Relaxed point defects in CaGa2O4 (Pnma)

Each is one defect in a periodic cell, named by the atoms that it adds and removes. Nearby atoms may have rearranged, and its site needn't be the most stable one. Unless it was free, the lattice is the bulk crystal's, which may come from another functional.

One Ca vacancy (Ca15Ga32O64), loosely relaxed in r2SCAN:
111
Lattice="-9.1143 -5.9678 0 9.1143 -5.9678 0 0 -5.9678 10.5643" pbc="T T T"
O 1.472 -9.735 0.14
O -8.043 -6.756 0.168
O 1.107 -6.722 0.243
O 1.065 -3.721 0.247
O 2.959 -9.844 0.432
O -5.225 -6.791 0.742
O 3.816 -6.72 0.79
O 3.817 -3.733 0.761
Ga -0.701 -6.734 1.117
Ga 8.458 -6.694 1.122
Ga -0.746 -3.727 1.105
Ga -0.83 -9.729 1.204
Ga -3.973 -8.247 1.172
Ga 5.252 -8.087 1.224
Ga -3.991 -5.384 1.25
Ga 5.129 -5.209 1.201
O -2.713 -9.703 1.735
Ca -6.894 -7.963 1.676
O -2.642 -6.767 1.705
O 6.46 -6.679 1.709
Ca 2.213 -5.171 1.651
O -2.783 -3.739 1.671
Ca 2.183 -8.259 1.791
O -0.289 -11.18 2.328
O -0.197 -8.244 2.297
O -0.246 -5.224 2.298
O -0.246 -2.243 2.303
O 4.314 -8.247 2.94
O -4.775 -8.209 3.01
O -4.709 -5.223 3.008
O 4.323 -5.233 3.007
O 1.868 -6.712 3.62
O 1.874 -3.738 3.615
O 1.875 -12.727 3.708
Ca -2.305 -11.205 3.687
O 1.879 -9.654 3.72
Ca -2.349 -8.211 3.676
Ca 6.807 -8.221 3.682
Ca -2.331 -5.229 3.664
Ga 0.697 -11.191 4.027
Ga -8.505 -8.217 4.138
Ga 0.601 -5.227 4.122
Ga -5.294 -9.698 4.186
Ga 3.813 -9.73 4.172
Ga 0.587 -8.225 4.17
Ga -5.303 -6.71 4.171
Ga 3.817 -6.722 4.19
O -0.733 -12.709 4.528
O -0.746 -9.689 4.534
O -0.734 -6.727 4.53
O -0.731 -3.744 4.535
O 5.641 -6.736 5.049
O -3.474 -9.712 5.061
O 5.647 -9.701 5.059
O -3.467 -6.72 5.07
O -5.608 -11.207 5.522
O 3.518 -11.201 5.521
O -5.601 -8.216 5.531
O 3.519 -8.21 5.51
O 0.748 -11.195 6.036
O 0.745 -14.194 6.088
O 0.742 -8.211 6.094
O 0.746 -5.235 6.064
Ga -3.794 -11.204 6.384
Ga 5.326 -11.203 6.397
Ga -3.794 -8.211 6.393
Ga 5.327 -8.223 6.398
Ga -0.573 -12.678 6.453
Ga -0.583 -9.723 6.467
Ga 8.546 -9.709 6.485
Ga -0.59 -6.73 6.48
Ca 2.355 -12.682 6.884
Ca -6.77 -9.714 6.87
Ca 2.353 -9.71 6.904
Ca 2.352 -6.74 6.897
O -1.843 -14.189 7.01
O -1.861 -11.206 7
O -1.866 -8.222 7.009
O -1.849 -5.227 7.005
O -4.264 -12.687 7.601
O 4.837 -12.699 7.611
O -4.29 -9.713 7.575
O 4.814 -9.718 7.578
O 0.291 -15.687 8.323
O 0.23 -12.665 8.289
O 0.234 -9.713 8.295
O 0.208 -6.738 8.281
O -6.409 -11.259 8.726
O 2.698 -14.144 8.765
O 2.718 -8.229 8.847
Ca -2.196 -12.702 8.949
O 2.707 -11.196 8.873
Ca 6.947 -9.723 8.938
Ca -2.231 -9.713 8.959
Ca -2.194 -6.724 8.957
Ga -5.207 -9.724 9.294
Ga 0.816 -14.136 9.412
Ga -5.158 -12.702 9.39
Ga 3.95 -12.686 9.402
Ga 3.989 -9.704 9.384
Ga -8.269 -11.265 9.458
Ga 0.762 -11.183 9.483
Ga 0.753 -8.227 9.468
O -3.744 -14.212 9.79
O 5.335 -11.216 9.829
O -3.91 -11.105 9.907
O -3.922 -8.303 9.898
O -0.957 -17.093 10.375
O -0.939 -14.271 10.376
O -1.08 -11.218 10.351
O -1.116 -8.213 10.357

One Ca vacancy (Ca15Ga32O64, charge +2), loosely relaxed in r2SCAN:
111
Lattice="-9.1143 -5.9678 0 9.1143 -5.9678 0 0 -5.9678 10.5643" pbc="T T T"
O 1.461 -9.724 0.112
O -7.652 -6.713 0.113
O 1.1 -6.734 0.234
O 1.099 -3.737 0.234
O 2.93 -9.801 0.397
O -6.183 -6.638 0.398
O 3.822 -6.729 0.772
O 3.823 -3.741 0.772
Ga -0.686 -6.742 1.111
Ga -0.686 -3.73 1.114
Ga -0.764 -9.743 1.204
Ga -3.886 -8.358 1.23
Ga 5.229 -8.078 1.228
Ga 8.351 -6.698 1.203
Ga 5.12 -5.236 1.201
Ga -3.806 -5.234 1.306
O -2.665 -9.749 1.727
O -2.706 -6.775 1.683
O 6.451 -6.688 1.728
Ca 2.218 -5.236 1.652
O -2.707 -3.695 1.681
Ca 2.176 -8.283 1.801
Ca -6.939 -8.155 1.801
O -0.26 -11.205 2.332
O -0.206 -8.243 2.301
O -0.24 -5.236 2.3
O -0.205 -2.228 2.303
O 4.326 -8.261 2.926
O -4.788 -8.177 2.927
O -4.712 -5.235 2.934
O 4.333 -5.235 2.998
O 1.884 -6.72 3.634
O 1.884 -3.751 3.634
O 1.888 -12.744 3.731
Ca -2.296 -11.202 3.715
O 1.889 -9.662 3.73
Ca -2.313 -8.209 3.703
Ca 6.8 -8.231 3.703
Ca -2.292 -5.235 3.733
Ga 0.722 -11.203 4.036
Ga 0.619 -5.236 4.135
Ga -5.279 -9.712 4.19
Ga 3.822 -9.732 4.161
Ga -8.515 -8.205 4.186
Ga 0.6 -8.233 4.184
Ga -5.292 -6.706 4.161
Ga 3.836 -6.726 4.19
O -0.735 -12.717 4.536
O -0.734 -9.691 4.535
O -0.717 -6.732 4.539
O -0.717 -3.74 4.541
O -3.466 -9.702 5.053
O 5.653 -9.715 5.064
O -3.461 -6.723 5.063
O 5.648 -6.735 5.054
O -5.591 -11.202 5.512
O 3.536 -11.203 5.494
O -5.58 -8.22 5.498
O 3.534 -8.216 5.498
O 0.747 -11.203 6.039
O 0.738 -14.188 6.11
O 0.738 -8.217 6.108
O 0.737 -5.235 6.077
Ga -3.787 -11.202 6.385
Ga 5.331 -11.203 6.412
Ga -3.782 -8.211 6.397
Ga 5.332 -8.226 6.397
Ga -0.584 -12.673 6.466
Ga -0.582 -9.732 6.465
Ga 8.531 -9.703 6.494
Ga -0.583 -6.735 6.492
Ca -6.765 -9.703 6.836
Ca 2.349 -6.735 6.836
Ca 2.36 -12.684 6.866
Ca 2.361 -9.721 6.865
O -1.859 -14.187 7.023
O -1.869 -11.202 7.007
O -1.858 -8.218 7.022
O -1.845 -5.236 7.02
O -4.259 -12.684 7.605
O 4.842 -12.701 7.615
O -4.259 -9.721 7.604
O 4.842 -9.705 7.615
O 0.251 -15.664 8.318
O 0.209 -12.667 8.3
O 0.211 -9.74 8.3
O 0.251 -6.743 8.318
O -6.423 -11.203 8.625
O 2.699 -14.132 8.745
O 2.698 -8.274 8.746
O 2.71 -11.202 8.872
Ca -2.214 -12.699 8.966
Ca -2.213 -9.707 8.965
Ca 6.938 -9.717 8.955
Ca -2.175 -6.722 8.955
Ga -5.228 -12.691 9.29
Ga -5.227 -9.714 9.288
Ga 0.814 -14.128 9.399
Ga 3.947 -12.692 9.383
Ga -8.248 -11.203 9.369
Ga 3.947 -9.711 9.383
Ga 0.812 -8.277 9.4
Ga 0.764 -11.204 9.471
O 5.359 -11.204 9.842
O -3.889 -14.066 9.919
O -3.889 -8.339 9.919
O -4.029 -11.202 10.029
O -0.851 -17.172 10.4
O -0.971 -14.283 10.384
O -1.103 -11.203 10.37
O -0.972 -8.126 10.385

One Ca vacancy (Ca15Ga32O64, charge +4), loosely relaxed in r2SCAN:
111
Lattice="-9.1143 -5.9678 0 9.1143 -5.9678 0 0 -5.9678 10.5643" pbc="T T T"
O 1.147 -9.661 0.167
O -7.992 -6.73 0.169
O 1.069 -6.675 0.192
O 1.059 -3.761 0.193
O 3.814 -6.743 0.746
Ga -3.035 -5.198 0.773
O 3.799 -3.685 0.755
O -5.817 -6.205 1.011
Ga -0.661 -9.722 1.105
Ga -0.637 -6.77 1.121
Ga 8.418 -6.661 1.131
Ga -0.644 -3.662 1.132
Ga -3.901 -8.316 1.248
Ga 5.242 -8.05 1.242
Ga 5.156 -5.198 1.179
Ca 2.233 -5.237 1.643
O -5.353 -5.106 1.581
O -2.667 -9.704 1.689
Ca 2.176 -8.369 1.684
Ca -6.964 -8.114 1.72
O -2.725 -6.741 1.744
O 6.453 -6.673 1.702
O -2.68 -3.665 1.743
O -0.283 -11.177 2.31
O -0.186 -8.222 2.283
O -0.258 -5.22 2.266
O -0.198 -2.204 2.289
O 4.27 -8.295 2.896
O -4.839 -8.162 2.943
O -4.969 -5.253 2.934
O 4.316 -5.228 2.953
Ca -2.291 -11.18 3.636
O 1.87 -6.716 3.571
O 1.862 -3.731 3.587
O 1.858 -12.731 3.691
O 1.873 -9.647 3.681
Ca -2.309 -8.206 3.67
Ca 6.802 -8.205 3.684
Ca -2.317 -5.221 3.702
Ga 0.69 -11.178 3.994
Ga -5.311 -9.719 4.15
Ga -8.533 -8.208 4.147
Ga 0.602 -8.197 4.135
Ga 3.796 -6.702 4.14
Ga 0.599 -5.221 4.096
Ga 3.729 -9.628 4.255
Ga -5.398 -6.804 4.259
O -0.744 -12.694 4.501
O -0.729 -9.673 4.494
O -0.737 -6.709 4.509
O -0.741 -3.731 4.517
O -3.487 -9.682 4.996
O 5.582 -9.713 5.016
O -3.532 -6.692 5.012
O 5.619 -6.727 4.996
O -5.622 -11.188 5.476
O 3.496 -11.191 5.483
O -5.625 -8.238 5.529
O 3.491 -8.169 5.508
O 0.752 -11.184 6.01
O 0.72 -5.227 6.041
O 0.724 -14.168 6.078
O 0.734 -8.196 6.078
Ga -3.789 -11.184 6.3
Ga -3.789 -8.192 6.35
Ga -0.573 -12.653 6.411
Ga 5.301 -11.183 6.406
Ga -0.569 -9.713 6.399
Ga 5.318 -8.203 6.361
Ga 8.501 -9.694 6.471
Ga -0.6 -6.71 6.463
Ca -6.829 -9.705 6.828
Ca 2.31 -6.698 6.844
Ca 2.328 -12.683 6.907
O -1.864 -11.183 6.938
Ca 2.335 -9.689 6.904
O -1.879 -14.172 6.962
O -1.865 -8.19 6.958
O -1.887 -5.22 6.981
O -4.277 -12.659 7.524
O -4.251 -9.696 7.506
O 4.818 -12.703 7.607
O 4.807 -9.66 7.602
O 0.217 -15.662 8.271
O 0.207 -12.647 8.288
O 0.21 -9.721 8.283
O 0.238 -6.694 8.292
O 2.702 -14.167 8.832
Ca -2.183 -12.706 8.81
O -6.411 -11.164 8.786
O 2.71 -11.175 8.84
Ca -2.171 -9.655 8.8
O 2.694 -8.181 8.845
Ca -2.198 -6.685 8.939
Ca 6.912 -9.696 8.951
Ga -5.168 -9.677 9.146
Ga -5.177 -12.648 9.207
Ga 0.741 -14.175 9.431
Ga 3.935 -12.658 9.385
Ga 0.834 -11.189 9.421
Ga 3.938 -9.676 9.391
Ga 0.748 -8.212 9.414
Ga -8.312 -11.153 9.489
O -4.005 -11.153 9.801
O 5.299 -11.175 9.815
O -3.938 -13.946 9.942
O -3.927 -8.429 9.952
O -1.086 -14.158 10.344
O 8.087 -11.186 10.343
O -1.064 -8.179 10.348
O -1.329 -11.177 10.434

One Ca vacancy (Ca15Ga32O64, charge -1, atomic moments summing to 0.9 μB), loosely relaxed in r2SCAN:
111
Lattice="-9.1143 -5.9678 0 9.1143 -5.9678 0 0 -5.9678 10.5643" pbc="T T T"
O 1.044 -9.672 0.172
O -8.07 -6.738 0.175
O 1.076 -6.734 0.227
O 1.076 -3.712 0.23
O 3.836 -9.666 0.715
O -5.274 -6.747 0.715
O 3.806 -6.728 0.752
O 3.806 -3.717 0.752
Ga -0.738 -9.725 1.122
Ga -0.746 -6.719 1.102
Ga 8.378 -6.69 1.119
Ga -0.747 -3.724 1.101
Ga -3.964 -8.214 1.166
Ga 5.149 -8.201 1.164
Ga -4.123 -5.221 1.195
Ga 5.135 -5.224 1.175
Ca 2.214 -5.223 1.631
O -2.703 -9.699 1.689
Ca 2.211 -8.413 1.671
Ca -6.902 -7.996 1.669
O -2.693 -6.726 1.683
O 6.411 -6.715 1.686
O -2.693 -3.718 1.683
O -0.321 -11.191 2.313
O -0.236 -8.218 2.281
O -0.237 -5.222 2.278
O -0.236 -2.228 2.281
O -4.792 -8.2 2.992
O 4.323 -8.215 2.992
O -4.71 -5.223 3.037
O 4.314 -5.223 2.989
Ca -2.32 -11.192 3.648
Ca -2.345 -8.205 3.635
Ca 6.769 -8.208 3.634
O 1.864 -6.713 3.587
Ca -2.356 -5.223 3.607
O 1.864 -3.732 3.587
O 1.866 -12.723 3.687
O 1.864 -9.659 3.688
Ga 0.677 -11.192 4.006
Ga -8.522 -8.209 4.115
Ga 0.592 -8.202 4.116
Ga 0.593 -5.222 4.095
Ga -5.311 -9.694 4.169
Ga 3.801 -9.715 4.16
Ga -5.311 -6.699 4.161
Ga 3.803 -6.722 4.168
O -0.748 -12.701 4.509
O -0.747 -9.681 4.51
O -0.743 -6.712 4.511
O -0.742 -3.734 4.511
O -3.482 -9.701 5.039
O 5.632 -6.714 5.039
O 5.639 -9.693 5.052
O -3.475 -6.722 5.053
O -5.625 -11.191 5.509
O 3.5 -11.19 5.52
O -5.617 -8.213 5.517
O 3.497 -8.2 5.517
O 0.743 -11.191 6.018
O 0.747 -5.223 6.039
O 0.742 -14.187 6.061
O 0.742 -8.195 6.062
Ga -0.581 -12.673 6.431
Ga -3.803 -11.192 6.365
Ga 5.316 -11.191 6.369
Ga -0.58 -9.71 6.433
Ga -3.801 -8.204 6.372
Ga 5.313 -8.21 6.372
Ga 8.53 -9.7 6.457
Ga -0.585 -6.717 6.457
Ca 2.346 -12.68 6.885
Ca -6.767 -9.702 6.905
Ca 2.347 -9.701 6.886
Ca 2.347 -6.713 6.906
O -1.859 -14.172 6.984
O -1.861 -11.191 6.974
O -1.859 -8.211 6.984
O -1.858 -5.224 6.979
O -4.305 -12.681 7.56
O 4.806 -12.679 7.566
O -4.305 -9.701 7.558
O 4.807 -9.702 7.566
O 0.242 -15.672 8.27
O 0.242 -12.674 8.267
O 0.244 -9.707 8.268
O 0.242 -6.712 8.27
O 2.706 -14.174 8.831
O -6.414 -11.19 8.826
O 2.707 -8.207 8.834
Ca -2.209 -12.676 8.919
O 2.694 -11.191 8.853
Ca -2.21 -9.704 8.919
Ca 6.916 -9.711 8.918
Ca -2.199 -6.705 8.921
Ga 0.77 -14.161 9.433
Ga -5.14 -12.67 9.366
Ga 3.969 -12.683 9.378
Ga -5.139 -9.709 9.364
Ga 3.97 -9.697 9.379
Ga 0.768 -8.221 9.438
Ga -8.32 -11.193 9.499
Ga 0.761 -11.191 9.472
O -3.786 -14.185 9.78
O -3.813 -11.19 9.792
O 5.303 -11.191 9.796
O -3.791 -8.195 9.776
O -1.071 -14.189 10.33
O -1.058 -11.191 10.323
O 8.052 -11.19 10.334
O -1.071 -8.196 10.329

One Ca vacancy (Ca15Ga32O64, charge +1, atomic moments summing to 0.9 μB), loosely relaxed in r2SCAN:
111
Lattice="-9.1143 -5.9678 0 9.1143 -5.9678 0 0 -5.9678 10.5643" pbc="T T T"
O 1.135 -9.669 0.162
O -8.05 -6.732 0.159
O 1.088 -6.709 0.215
O 1.061 -3.712 0.211
O -5.153 -6.75 0.675
O 3.805 -3.705 0.748
O 3.805 -6.752 0.781
Ga -3.666 -5.312 0.982
Ga -0.678 -9.712 1.096
Ga -0.685 -6.728 1.095
Ga 8.436 -6.673 1.101
Ga -0.715 -3.704 1.088
Ga -3.945 -8.272 1.189
Ga 5.242 -8.078 1.25
Ga 5.141 -5.192 1.18
Ca -6.904 -7.957 1.643
Ca 2.209 -5.204 1.625
O -2.693 -9.684 1.688
Ca 2.193 -8.429 1.696
O -2.649 -6.724 1.708
O 6.439 -6.681 1.705
O -2.742 -3.735 1.668
O -5.399 -4.768 1.752
O -0.3 -11.172 2.304
O -0.197 -8.21 2.278
O -0.247 -5.208 2.278
O -0.249 -2.225 2.278
O 4.292 -8.251 2.95
O -4.811 -8.157 2.983
O 4.314 -5.212 2.969
O -4.824 -5.133 3.036
Ca -2.301 -11.173 3.63
Ca -2.329 -8.197 3.636
O 1.867 -6.708 3.578
O 1.863 -3.717 3.589
O 1.861 -12.705 3.674
O 1.867 -9.636 3.722
Ca 6.799 -8.197 3.683
Ca -2.311 -5.203 3.665
Ga 0.668 -11.171 4.005
Ga -5.31 -9.688 4.147
Ga -8.524 -8.199 4.105
Ga 0.584 -8.188 4.131
Ga 0.602 -5.214 4.091
Ga -5.4 -6.756 4.245
Ga 3.792 -6.688 4.153
Ga 3.733 -9.626 4.291
O -0.744 -12.684 4.498
O -0.746 -9.667 4.501
O -0.75 -6.705 4.511
O -0.749 -3.724 4.516
O -3.489 -9.678 4.997
O 5.595 -9.692 5.036
O -3.531 -6.674 5.003
O 5.617 -6.715 5.01
O -5.624 -11.177 5.491
O 3.484 -11.186 5.534
O -5.628 -8.209 5.532
O 3.489 -8.161 5.537
O 0.741 -11.179 6.018
O 0.729 -5.217 6.027
O 0.727 -14.168 6.05
O 0.734 -8.183 6.068
Ga -3.793 -11.186 6.316
Ga -3.79 -8.186 6.339
Ga -0.576 -12.656 6.418
Ga 5.3 -11.185 6.398
Ga -0.582 -9.7 6.418
Ga 5.313 -8.193 6.386
Ga 8.509 -9.69 6.465
Ga -0.593 -6.705 6.463
Ca -6.83 -9.695 6.825
Ca 2.318 -12.674 6.924
O -1.867 -11.182 6.948
Ca 2.308 -9.687 6.929
Ca 2.318 -6.693 6.889
O -1.874 -14.163 6.966
O -1.875 -8.192 6.96
O -1.885 -5.217 6.971
O -4.295 -12.658 7.55
O -4.267 -9.684 7.487
O 4.82 -12.707 7.599
O 4.799 -9.69 7.576
O 0.231 -15.671 8.262
O 0.229 -12.67 8.272
O 0.218 -9.696 8.273
O 0.223 -6.69 8.266
O 2.703 -14.188 8.816
O -6.392 -11.169 8.811
O 2.7 -8.198 8.832
Ca -2.182 -12.685 8.869
O 2.692 -11.192 8.861
Ca -2.178 -9.678 8.88
Ca 6.92 -9.703 8.94
Ca -2.201 -6.702 8.931
Ga -5.15 -9.704 9.133
Ga -5.167 -12.69 9.304
Ga 0.746 -14.182 9.45
Ga 3.928 -12.685 9.407
Ga 3.953 -9.7 9.376
Ga 0.731 -8.186 9.448
Ga -8.312 -11.18 9.518
Ga 0.744 -11.184 9.466
O -3.87 -11.099 9.726
O -3.811 -14.152 9.79
O 5.29 -11.218 9.81
O -3.974 -8.388 9.935
O -1.072 -14.17 10.335
O -1.129 -11.191 10.344
O 8.054 -11.173 10.334
O -1.13 -8.2 10.334

One Ca vacancy (Ca15Ga32O64, charge +3, atomic moments summing to 0.9 μB), loosely relaxed in r2SCAN:
111
Lattice="-9.1143 -5.9678 0 9.1143 -5.9678 0 0 -5.9678 10.5643" pbc="T T T"
O 1.487 -9.824 0.166
O 1.104 -6.752 0.227
O -7.626 -6.614 0.165
O 1.105 -3.719 0.226
O 2.874 -9.942 0.419
O -6.24 -6.497 0.418
O 3.813 -6.742 0.778
O 3.814 -3.727 0.778
Ga -0.677 -6.743 1.119
Ga -0.676 -3.727 1.12
Ga -0.777 -9.743 1.209
Ga -3.873 -8.357 1.24
Ga 5.242 -8.08 1.238
Ga 8.337 -6.695 1.208
Ga 5.112 -5.235 1.204
Ga -3.742 -5.236 1.314
O -2.666 -9.751 1.722
O -2.678 -6.781 1.684
O 6.449 -6.687 1.721
Ca 2.216 -5.235 1.655
O -2.678 -3.69 1.683
Ca 2.187 -8.283 1.814
Ca -6.929 -8.155 1.814
O -0.264 -11.203 2.327
O -0.191 -8.247 2.293
O -0.222 -5.235 2.296
O -0.192 -2.222 2.294
O 4.332 -8.27 2.921
O -4.784 -8.167 2.922
O -4.695 -5.235 2.921
O 4.333 -5.235 2.993
O 1.89 -6.724 3.632
O 1.89 -3.747 3.632
O 1.895 -12.741 3.723
Ca -2.295 -11.203 3.715
O 1.896 -9.666 3.723
Ca -2.309 -8.206 3.708
Ca 6.805 -8.232 3.707
Ca -2.285 -5.235 3.751
Ga 0.725 -11.204 4.028
Ga 0.624 -5.236 4.133
Ga -5.275 -9.711 4.189
Ga 3.829 -9.736 4.162
Ga -8.511 -8.202 4.185
Ga 0.605 -8.238 4.183
Ga -5.285 -6.7 4.162
Ga 3.84 -6.726 4.189
O -0.732 -12.718 4.528
O -0.731 -9.689 4.527
O -0.71 -6.733 4.535
O -0.711 -3.739 4.536
O -3.466 -9.701 5.05
O 5.656 -9.718 5.075
O -3.458 -6.721 5.075
O 5.649 -6.737 5.051
O -5.592 -11.202 5.506
O 3.536 -11.202 5.494
O -5.579 -8.218 5.495
O 3.535 -8.218 5.496
O 0.751 -11.202 6.032
O 0.737 -14.186 6.11
O 0.737 -8.22 6.109
O 0.73 -5.235 6.083
Ga -3.785 -11.202 6.372
Ga 5.323 -11.203 6.423
Ga -3.783 -8.209 6.393
Ga 5.332 -8.229 6.393
Ga -0.585 -12.668 6.452
Ga -0.584 -9.737 6.451
Ga 8.522 -9.698 6.484
Ga -0.591 -6.739 6.482
Ca -6.766 -9.703 6.82
Ca 2.349 -6.735 6.819
Ca 2.362 -12.686 6.866
Ca 2.362 -9.72 6.865
O -1.86 -14.188 7.023
O -1.869 -11.202 6.999
O -1.859 -8.217 7.022
O -1.846 -5.236 7.029
O -4.256 -12.681 7.597
O 4.826 -12.709 7.629
O -4.256 -9.724 7.598
O 4.826 -9.698 7.629
O 0.255 -15.648 8.317
O 0.209 -12.655 8.289
O 0.21 -9.752 8.288
O 0.256 -6.759 8.317
O -6.431 -11.204 8.62
O 2.685 -14.162 8.798
O 2.686 -8.244 8.796
O 2.7 -11.203 8.88
Ca -2.208 -12.697 8.956
Ca -2.208 -9.708 8.956
Ca 6.923 -9.717 8.954
Ca -2.192 -6.722 8.954
Ga -5.213 -12.677 9.261
Ga -8.29 -11.203 9.299
Ga -5.214 -9.729 9.263
Ga 0.784 -14.104 9.374
Ga 3.933 -12.691 9.396
Ga 3.934 -9.714 9.396
Ga 0.785 -8.304 9.373
Ga 0.763 -11.204 9.471
O 5.346 -11.204 9.85
O -3.912 -14.033 9.937
O -3.912 -8.372 9.936
O -4.046 -11.203 10.043
O -0.847 -17.171 10.389
O -0.959 -14.292 10.376
O -1.098 -11.203 10.37
O -0.958 -8.115 10.376

One Ca vacancy (Ca15Ga32O64, charge +3, atomic moments summing to 0.9 μB), loosely relaxed in HSE06:
111
Lattice="-9.1143 -5.9678 0 9.1143 -5.9678 0 0 -5.9678 10.5643" pbc="T T T"
O 1.498 -9.843 0.168
O 1.094 -6.753 0.226
O -7.616 -6.594 0.17
O 1.094 -3.717 0.226
O 2.857 -9.958 0.417
O -6.258 -6.479 0.418
O 3.819 -6.74 0.771
O 3.819 -3.732 0.771
Ga -0.672 -6.745 1.123
Ga -0.672 -3.725 1.123
Ga -0.787 -9.746 1.212
Ga -3.865 -8.363 1.239
Ga 5.249 -8.076 1.239
Ga 8.326 -6.692 1.213
Ga 5.114 -5.236 1.201
Ga -3.725 -5.235 1.319
Ca 2.219 -5.235 1.645
O -2.668 -9.751 1.727
O -2.67 -6.784 1.689
O 6.446 -6.687 1.729
O -2.669 -3.686 1.69
Ca 2.184 -8.291 1.82
Ca -6.93 -8.147 1.821
O -0.274 -11.203 2.335
O -0.182 -8.252 2.287
O -0.219 -5.235 2.295
O -0.182 -2.218 2.287
O 4.323 -8.275 2.916
O -4.792 -8.164 2.916
O -4.678 -5.236 2.932
O 4.333 -5.236 2.994
O 1.889 -6.725 3.626
O 1.889 -3.743 3.627
O 1.894 -12.741 3.728
Ca -2.288 -11.202 3.722
O 1.894 -9.663 3.728
Ca -2.305 -8.208 3.721
Ca 6.81 -8.229 3.722
Ca -2.277 -5.235 3.771
Ga 0.732 -11.202 4.029
Ga 0.633 -5.234 4.13
Ga -5.273 -9.711 4.186
Ga 3.833 -9.739 4.161
Ga -8.507 -8.199 4.185
Ga 0.607 -8.238 4.185
Ga -5.281 -6.7 4.161
Ga 3.841 -6.728 4.186
O -0.731 -12.72 4.531
O -0.731 -9.685 4.53
O -0.707 -6.732 4.535
O -0.707 -3.737 4.536
O 5.646 -6.737 5.05
O -3.468 -9.699 5.05
O 5.655 -9.716 5.08
O -3.458 -6.721 5.08
O -5.591 -11.203 5.505
O 3.54 -11.204 5.497
O -5.575 -8.22 5.495
O 3.539 -8.219 5.495
O 0.748 -11.204 6.025
O 0.737 -14.189 6.107
O 0.737 -8.218 6.107
O 0.729 -5.236 6.076
Ga -0.587 -12.668 6.449
Ga -3.787 -11.202 6.375
Ga 5.321 -11.203 6.426
Ga -0.587 -9.739 6.449
Ga -3.786 -8.211 6.398
Ga 5.328 -8.227 6.398
Ga 8.52 -9.698 6.478
Ga -0.594 -6.74 6.478
Ca -6.769 -9.704 6.812
Ca 2.345 -6.734 6.811
Ca 2.358 -12.687 6.856
Ca 2.358 -9.72 6.856
O -1.858 -14.191 7.02
O -1.869 -11.204 6.991
O -1.858 -8.216 7.019
O -1.843 -5.235 7.027
O -4.252 -12.68 7.6
O 4.828 -12.709 7.631
O -4.252 -9.725 7.6
O 4.827 -9.697 7.631
O 0.252 -15.647 8.315
O 0.205 -12.652 8.286
O 0.204 -9.754 8.286
O 0.252 -6.759 8.316
O -6.432 -11.203 8.618
O 2.685 -14.163 8.802
O 2.684 -8.243 8.804
O 2.701 -11.204 8.882
Ca 6.921 -9.717 8.95
Ca -2.193 -6.721 8.95
Ca -2.204 -12.698 8.951
Ca -2.205 -9.708 8.951
Ga -5.214 -12.677 9.263
Ga -8.298 -11.203 9.292
Ga -5.214 -9.728 9.264
Ga 0.776 -14.099 9.365
Ga 3.929 -12.691 9.398
Ga 3.929 -9.716 9.397
Ga 0.775 -8.308 9.364
Ga 0.758 -11.203 9.468
O 5.348 -11.203 9.849
O -3.918 -14.029 9.942
O -3.917 -8.377 9.942
O -4.054 -11.203 10.051
O -0.848 -17.171 10.389
O -0.958 -14.294 10.374
O -1.097 -11.203 10.367
O -0.958 -8.112 10.374
